Relaxed structures from a DFT study of the aqueous equilibrium [Ru(C6H5O7)(H2O)3] ⇌ [Ru(C6H5O7)(OH)(H2O)2]⁻ + H⁺; ligand, in any protonation state: citrate

They can include metastable forms and fragments. Learned potentials proposed many of the starting structures.

A dissolved species (6 C, 12 H, 11 O and 1 Ru atoms, charge -1, doublet), relaxed in B3LYP-D4 in a continuum of water:
30
pbc="F F F"
Ru 1.971 -1.865 0.353
O -1.736 0.93 -1.534
C -1.337 1.803 -0.469
C -1.795 1.216 0.891
C -1.61 -0.268 1.097
O -1.32 -0.75 2.19
O -1.87 -1.063 0.076
C 0.177 2.065 -0.569
C 1.031 0.818 -0.717
O 0.953 -0.039 0.237
O 1.76 0.691 -1.726
C -2.093 3.155 -0.668
O -2.927 3.166 -1.614
O -1.828 4.092 0.118
H -2.883 1.375 0.988
H -1.31 1.745 1.719
H 0.504 2.597 0.336
H 0.368 2.71 -1.436
O 0.805 -2.37 2.042
O 3.178 -1.423 -1.33
O 3.289 -3.183 0.878
O 0.757 -2.706 -0.856
H 2.763 -0.557 -1.639
H 3.012 -3.694 1.657
H -0.042 -2.976 -0.372
H 0.558 -3.31 2.062
H -2.455 1.428 -1.989
H -0.044 -1.862 2.12
H 4.101 -1.228 -1.099
H -1.977 -0.498 -0.745

A dissolved species (6 C, 8 H, 9 O and 1 Ru atoms, charge -1, doublet), relaxed in B3LYP-D4 in a continuum of water:
24
pbc="F F F"
Ru -0.381 1.772 0.511
O -0.279 0.423 -0.919
C 0.326 -0.755 -0.387
C 1.855 -0.588 -0.351
C 2.425 0.616 0.4
O 1.674 1.637 0.656
O 3.631 0.605 0.691
C -0.051 -1.946 -1.281
C -1.541 -2.117 -1.512
O -2.255 -1.002 -1.58
O -2.069 -3.208 -1.668
C -0.193 -0.954 1.055
O -0.552 0.149 1.65
O -0.244 -2.052 1.606
H 2.202 -0.484 -1.393
H 2.326 -1.496 0.052
H 0.357 -2.882 -0.881
H 0.402 -1.781 -2.274
O -2.299 2.06 0.383
O -0.332 3.273 2.079
H -1.633 -0.219 -1.387
H -2.807 1.234 0.438
H 0.491 3.792 2.095
H -1.053 3.923 2.019

A dissolved species (6 C, 12 H, 11 O and 1 Ru atoms, charge -1, doublet), relaxed in B3LYP-D4 in a continuum of water:
30
pbc="F F F"
Ru 1.945 -2.118 0.7
O -0.742 1.853 1.091
C -1.1 1.184 -0.125
C -2.376 1.843 -0.706
C -2.313 3.35 -0.863
O -2.793 3.944 -1.815
O -1.745 4.029 0.13
C 0.069 1.283 -1.115
C 1.252 0.382 -0.801
O 1.207 -0.221 0.331
O 2.166 0.24 -1.642
C -1.447 -0.294 0.221
O -1.538 -0.559 1.46
O -1.63 -1.093 -0.718
H -3.215 1.649 -0.016
H -2.63 1.401 -1.677
H 0.422 2.326 -1.163
H -0.271 1.025 -2.128
O 0.369 -2.304 2.094
O 3.498 -1.867 -0.73
O 2.901 -3.605 1.503
O 0.873 -2.788 -0.733
H 3.199 -1.034 -1.198
H 2.378 -4.054 2.187
H -0.069 -2.63 -0.535
H -0.007 -3.199 2.125
H -1.019 1.24 1.806
H -0.397 -1.691 1.884
H 4.365 -1.669 -0.341
H -1.349 3.379 0.778

A dissolved species (6 C, 12 H, 11 O and 1 Ru atoms, charge -1, doublet), relaxed in B3LYP-D4 in a continuum of water:
30
pbc="F F F"
Ru 1.197 0.187 -1.338
O -0.221 -0.819 -0.086
C -0.562 -0.438 1.257
C 0.672 0.075 2.017
C 1.276 1.381 1.509
O 1.465 1.522 0.247
O 1.581 2.269 2.327
C -1.676 0.622 1.195
C -2.792 0.175 0.285
O -2.801 0.823 -0.891
O -3.601 -0.691 0.551
C -1.03 -1.764 1.949
O -0.817 -2.807 1.27
O -1.527 -1.689 3.09
H 1.454 -0.699 1.957
H 0.409 0.204 3.074
H -2.082 0.769 2.205
H -1.268 1.573 0.832
O 0.818 -1.172 -2.704
O 2.715 -1.104 -0.622
O 2.459 1.215 -2.419
O -0.316 1.478 -2.054
H 3.339 0.807 -2.392
H 2.933 -1.798 -1.268
H -0.392 1.466 -3.023
H 0.138 -0.858 -3.322
H -0.197 -1.811 -0.039
H -3.518 0.481 -1.459
H -1.209 1.254 -1.713
H 3.556 -0.652 -0.436

A dissolved species (6 C, 14 H, 12 O and 1 Ru atoms, charge -1, doublet), relaxed in B3LYP-D4 in a continuum of water:
33
pbc="F F F"
Ru 1.278 0.401 -1.566
O 0.297 0.441 0.358
C -0.58 -0.448 1.058
C -0.874 0.204 2.424
C 0.392 0.538 3.226
O 1.417 0.895 2.551
O 0.349 0.484 4.474
C -1.855 -0.671 0.215
C -2.642 0.589 -0.027
O -3.642 0.768 0.829
O -2.411 1.396 -0.919
C 0.077 -1.859 1.282
O -0.511 -2.628 2.066
O 1.139 -2.14 0.643
H -1.391 1.164 2.258
H -1.54 -0.433 3.015
H -1.561 -1.076 -0.761
H -2.49 -1.398 0.733
O 2.289 0.215 -3.224
O 0.491 -1.6 -1.937
O 1.848 2.221 -1.165
O -0.364 1.198 -2.623
O 2.866 -0.434 -0.444
H 0.946 0.743 1.089
H -4.103 1.607 0.635
H 1.727 0.416 -3.989
H 0.971 -2.024 -2.668
H 0.717 -2.109 -1.122
H 2.611 2.205 -0.565
H -1.148 1.274 -2.013
H -0.189 2.1 -2.937
H 3.509 -0.918 -0.989
H 2.377 -1.121 0.093

A dissolved species (6 C, 12 H, 11 O and 1 Ru atoms, charge -1, doublet), relaxed in B3LYP-D4 in a continuum of water:
30
pbc="F F F"
Ru 1.381 0.205 -1.165
O -0.253 -0.773 -0.184
C -0.732 -0.466 1.137
C 0.427 -0.084 2.072
C 1.146 1.22 1.736
O 1.477 1.442 0.515
O 1.398 2.028 2.649
C -1.77 0.664 1.031
C -2.774 0.375 -0.054
O -2.599 1.14 -1.144
O -3.648 -0.467 0.011
C -1.351 -1.807 1.66
O -1.108 -2.809 0.931
O -1.984 -1.785 2.734
H 1.172 -0.895 2.042
H 0.047 -0.016 3.098
H -2.3 0.747 1.989
H -1.269 1.616 0.818
O 1.059 -0.975 -2.703
O 2.747 -1.158 -0.291
O 2.926 1.117 -1.942
O 0.053 1.607 -2.032
H 2.65 1.918 -2.415
H 2.487 -2.089 -0.398
H 0.029 1.522 -2.999
H 1.577 -1.792 -2.624
H -0.293 -1.767 -0.207
H -3.251 0.902 -1.832
H -0.875 1.472 -1.739
H 3.631 -1.091 -0.693

A dissolved species (6 C, 10 H, 10 O and 1 Ru atoms, charge -1, doublet), relaxed in B3LYP-D4 in a continuum of water:
27
pbc="F F F"
Ru 1.311 -0.341 -0.863
O -0.615 -0.355 -0.323
C -0.72 0.227 0.968
C -0.291 -0.785 2.043
C 1.115 -1.378 1.957
O 1.804 -1.304 0.869
O 1.552 -1.978 2.955
C -2.18 0.655 1.203
C -2.761 1.516 0.097
O -3.604 2.381 0.297
O -2.333 1.253 -1.129
C 0.234 1.456 1.026
O 1.237 1.389 0.213
O 0.041 2.397 1.802
H -0.985 -1.641 1.989
H -0.408 -0.346 3.044
H -2.292 1.177 2.16
H -2.799 -0.258 1.244
O 3.228 -0.116 -1.315
O 1.207 -2.186 -1.918
O 0.76 0.586 -2.712
H -1.604 0.527 -1.047
H 3.389 -0.281 -2.257
H 1.249 -2.089 -2.885
H 1.909 -2.817 -1.686
H 1.499 1.062 -3.128
H 0.056 1.249 -2.603

A dissolved species (6 C, 10 H, 10 O and 1 Ru atoms, charge -1, doublet), relaxed in B3LYP-D4 in a continuum of water:
27
pbc="F F F"
Ru -0.104 -1.001 -1.058
O 0.007 -0.405 0.731
C -0.089 1.011 0.77
C -1.591 1.35 0.77
C -2.434 0.734 -0.362
O -1.994 -0.25 -1.087
O -3.581 1.178 -0.53
C 0.683 1.475 1.997
C 2.172 1.071 1.968
O 2.651 0.494 0.943
O 2.844 1.36 2.992
C 0.518 1.643 -0.507
O 0.567 0.851 -1.529
O 0.858 2.829 -0.547
H -1.758 2.437 0.752
H -2.029 0.973 1.71
H 0.624 2.568 2.111
H 0.226 1.036 2.898
O -0.153 -1.652 -3.097
O -0.814 -2.954 -0.52
O 1.944 -1.52 -0.829
H -0.492 -2.547 -3.264
H -0.589 -1.068 -3.74
H -0.193 -3.456 0.034
H -1.644 -2.927 -0.014
H 2.262 -0.841 -0.168
H 2.109 -2.388 -0.426

A dissolved species (6 C, 10 H, 10 O and 1 Ru atoms, charge -1, doublet), relaxed in B3LYP-D4 in a continuum of water:
27
pbc="F F F"
Ru 0.978 -0.035 -1.297
O 0.161 -0.606 0.441
C -0.991 0.192 0.671
C -1.362 0.116 2.163
C -0.212 0.411 3.108
O 0.986 0.017 2.703
O -0.364 0.943 4.199
C -2.167 -0.314 -0.181
C -1.987 -0.376 -1.697
O -3.004 -0.524 -2.397
O -0.813 -0.328 -2.229
C -0.663 1.655 0.254
O 0.261 1.759 -0.644
O -1.259 2.622 0.739
H -2.2 0.782 2.399
H -1.684 -0.917 2.381
H -3.068 0.283 0.025
H -2.391 -1.346 0.139
O 1.738 0.731 -2.958
O 2.886 0.213 -0.354
O 1.642 -1.989 -1.824
H 0.876 -0.353 1.746
H 2.637 0.399 -3.114
H 3.163 1.143 -0.301
H 2.893 -0.104 0.566
H 2.61 -2.082 -1.846
H 1.332 -2.293 -2.694

A dissolved species (6 C, 10 H, 10 O and 1 Ru atoms, charge -1, doublet), relaxed in B3LYP-D4 in a continuum of water:
27
pbc="F F F"
Ru 0.827 1.375 0.422
O -0.059 0.009 -0.74
C -0.366 -1.122 0.061
C -1.434 -1.966 -0.658
C -2.656 -1.18 -1.1
O -2.435 0.071 -1.475
O -3.778 -1.664 -1.151
C 0.896 -1.969 0.291
C 2.103 -1.3 0.948
O 3.009 -2.034 1.382
O 2.202 -0.015 1.002
C -0.889 -0.618 1.437
O -0.462 0.555 1.772
O -1.634 -1.305 2.143
H -1.758 -2.81 -0.039
H -0.981 -2.377 -1.576
H 1.245 -2.323 -0.694
H 0.65 -2.865 0.88
O 1.54 2.678 1.736
O 2.143 2.136 -1.072
O -0.568 2.848 -0.268
H -1.437 0.269 -1.305
H 1.597 3.567 1.353
H 2.73 1.465 -1.461
H 1.685 2.551 -1.822
H -0.722 3.548 0.389
H -1.446 2.474 -0.457

A dissolved species (6 C, 8 H, 9 O and 1 Ru atoms, charge -1, quartet), relaxed in B3LYP-D4 in a continuum of water:
24
pbc="F F F"
Ru -2.08 -0.54 0.63
O -0.232 -0.462 1.197
C 0.64 -0.026 0.174
C 0.508 1.504 0.001
C -0.877 2.081 -0.279
O -1.94 1.363 -0.067
O -0.962 3.247 -0.681
C 2.066 -0.399 0.653
C 3.267 0.236 -0.031
O 4.18 0.74 0.613
O 3.324 0.192 -1.347
C 0.269 -0.738 -1.162
O 1.127 -0.801 -2.08
O -0.902 -1.201 -1.266
H 1.176 1.868 -0.792
H 0.846 1.972 0.941
H 2.188 -1.492 0.576
H 2.125 -0.131 1.715
O -4.156 -0.504 0.097
O -2.369 -2.298 1.385
H 2.463 -0.226 -1.728
H -4.369 -0.539 -0.852
H -4.727 -1.16 0.532
H -1.565 -2.684 1.769

A dissolved species (6 C, 12 H, 11 O and 1 Ru atoms, charge -1, quartet), relaxed in B3LYP-D4 in a continuum of water:
30
pbc="F F F"
Ru -0.63 2.295 -1.438
O -1.075 -1.817 0.101
C -0.23 -1.679 1.237
C -0.557 -0.384 2.022
C -0.549 0.918 1.234
O -0.877 0.814 -0.019
O -0.304 1.991 1.793
C 1.264 -1.827 0.85
C 1.713 -0.773 -0.159
O 2.159 0.32 0.304
O 1.588 -1.032 -1.385
C -0.584 -2.85 2.176
O -1.658 -3.543 1.824
O 0.047 -3.118 3.179
H 0.127 -0.284 2.874
H -1.578 -0.474 2.432
H 1.867 -1.747 1.763
H 1.4 -2.826 0.413
O 1.423 2.429 -0.943
O -2.545 2.26 -1.77
O 0.1 0.548 -2.935
O -0.396 3.755 -2.676
H 0.536 4.01 -2.784
H 0.736 -0.007 -2.404
H -2.88 1.354 -1.87
H 1.682 3.197 -0.411
H -1.207 -0.916 -0.269
H 1.795 1.594 -0.481
H -1.998 -3.153 0.985
H 0.631 0.943 -3.645

A dissolved species (6 C, 10 H, 10 O and 1 Ru atoms, charge -1, quartet), relaxed in B3LYP-D4 in a continuum of water:
27
pbc="F F F"
Ru 0.172 -1.031 -1.557
O -0.646 0.533 -0.77
C -0.944 0.685 0.595
C -0.004 1.753 1.209
C 1.477 1.349 1.221
O 2.016 1.143 2.333
O 2.092 1.231 0.107
C -0.877 -0.666 1.351
C -1.605 -1.813 0.654
O -1.253 -2.103 -0.567
O -2.489 -2.452 1.236
C -2.391 1.231 0.679
O -2.957 1.499 1.721
O -2.977 1.386 -0.499
H -0.118 2.669 0.609
H -0.326 1.964 2.236
H 0.18 -0.959 1.441
H -1.281 -0.543 2.363
O 1.596 0.321 -2.374
O 0.724 -2.549 -2.6
O 2.082 -1.525 -0.059
H -2.308 1.103 -1.172
H 1.264 0.924 -3.059
H 1.811 0.875 -1.569
H 1.598 -2.477 -3.02
H 2.396 -0.605 0.092
H 2.767 -1.944 -0.602

A dissolved species (6 C, 8 H, 9 O and 1 Ru atoms, charge -1, quartet), relaxed in B3LYP-D4 in a continuum of water:
24
pbc="F F F"
Ru 0.473 0.914 -2.097
O 0.997 -0.247 -0.656
C 0.105 -0.315 0.436
C 0.227 0.974 1.276
C 0.047 2.311 0.561
O 0.205 2.395 -0.72
O -0.201 3.316 1.243
C 0.526 -1.555 1.261
C -0.015 -1.714 2.673
O 0.72 -1.984 3.616
O -1.316 -1.597 2.853
C -1.347 -0.437 -0.121
O -1.537 -0.042 -1.303
O -2.254 -0.888 0.627
H -0.477 0.958 2.12
H 1.243 0.994 1.705
H 1.62 -1.532 1.337
H 0.247 -2.462 0.701
O 0.778 -0.601 -3.569
O -0.05 2.109 -3.525
H -1.779 -1.328 1.97
H 0.233 -1.397 -3.444
H 1.693 -0.915 -3.672
H -0.137 3.043 -3.271

A dissolved species (6 C, 8 H, 9 O and 1 Ru atoms, charge -1, quartet), relaxed in B3LYP-D4 in a continuum of water:
24
pbc="F F F"
Ru 1.659 0.197 -1.534
O -0.161 0.031 -0.847
C -0.569 -0.498 0.387
C 0.161 -1.818 0.712
C 1.671 -1.696 0.843
O 2.301 -0.944 -0.015
O 2.277 -2.32 1.716
C -0.359 0.533 1.521
C -0.859 1.906 1.15
O -0.161 2.902 1.095
O -2.167 1.929 0.884
C -2.072 -0.846 0.242
O -2.759 -1.274 1.149
O -2.543 -0.673 -0.981
H -0.033 -2.528 -0.11
H -0.237 -2.252 1.637
H 0.711 0.617 1.744
H -0.882 0.193 2.427
O 1.066 1.294 -3.016
O 3.478 0.367 -2.177
H -2.442 2.83 0.628
H -1.786 -0.309 -1.508
H 0.106 1.445 -2.98
H 3.6 0.915 -2.968
